Relaxed structures: bilayer PtI2

The layers stand free in vacuum.

One layer alone (8 I and 4 Pt atoms), relaxed in r2SCAN+rVV10:
12
Lattice="6.9458 0 0 0 8.6412 0 0 0 27" pbc="T T F"
I 5.987 5.81 13.754
I 2.514 7.152 13.754
Pt 3.857 5.445 15.221
Pt 0.384 7.517 15.221
I 1.63 0.697 16.62
I 5.103 3.623 16.62
I 1.904 5.02 16.88
I 5.377 7.942 16.88
Pt 6.622 1.124 18.277
Pt 3.149 3.197 18.277
I 4.492 1.491 19.745
I 1.019 2.829 19.745
